Relaxed surfaces of ZrTe2 (P-3c1)

Miller indices refer to the conventional cell with roughly a = 10.5 Å, c = 14.4 Å. A slab's termination, or an adsorbate's site, needn't be the most stable one. Unless it was free, the lattice is the bulk crystal's, which may come from another functional.

A (0001) slab (28 Te and 14 Zr atoms), relaxed in r2SCAN+rVV10:
42
Lattice="10.5651 0 0 -5.2825 9.1496 0 0 0 25.6865" pbc="T T F"
Te 8.295 0.442 7.488
Te 1.518 1.746 7.488
Te 5.283 3.05 7.496
Te -1.507 4.352 7.489
Te 2.267 5.668 7.489
Te 6.035 6.963 7.488
Te -0.759 8.279 7.489
Zr 0 0 9.25
Zr 3.774 1.307 9.271
Zr 7.546 2.615 9.271
Zr 0.764 3.929 9.257
Zr 4.528 5.228 9.271
Zr -2.262 6.524 9.257
Zr 1.498 7.847 9.257
Te 6.037 0.876 11.042
Te -0.737 2.184 11.014
Te 3.023 3.484 11.042
Te 6.788 4.79 11.042
Te 0 6.1 11.042
Te 3.76 7.419 11.014
Te -3.022 8.696 11.014
Te 5.283 3.05 14.644
Te 1.505 4.36 14.645
Te -2.26 5.666 14.645
Te 0.754 8.274 14.645
Te 2.26 0.453 14.673
Te 9.042 1.731 14.673
Te 4.545 6.966 14.673
Zr 0 0 16.437
Zr 6.781 1.303 16.43
Zr 3.02 2.626 16.43
Zr -0.755 3.922 16.416
Zr 6.046 5.221 16.43
Zr 2.263 6.535 16.416
Zr -1.509 7.842 16.416
Te 4.523 0.871 18.197
Te 0.753 2.187 18.199
Te 7.549 3.482 18.197
Te 3.775 4.797 18.197
Te 0 6.1 18.19
Te -3.765 7.404 18.199
Te 3.012 8.708 18.199
